Relaxed crystal structures

KCuS (P63/mmc), relaxed in r2SCAN+rVV10:
{"group": "P6_3/mmc", "cell": {"a": 3.944, "c": 9.379}, "sites": [["K", "2a", 0, 0, 0], ["Cu", "2c", "1/3", "2/3", 0.25], ["S", "2d", "1/3", "2/3", 0.75]]}

RbCuS (P63/mmc), relaxed in r2SCAN+rVV10:
{"group": "P6_3/mmc", "cell": {"a": 3.967, "c": 10.044}, "sites": [["Rb", "2a", 0, 0, 0], ["Cu", "2c", "1/3", "2/3", 0.25], ["S", "2d", "1/3", "2/3", 0.75]]}
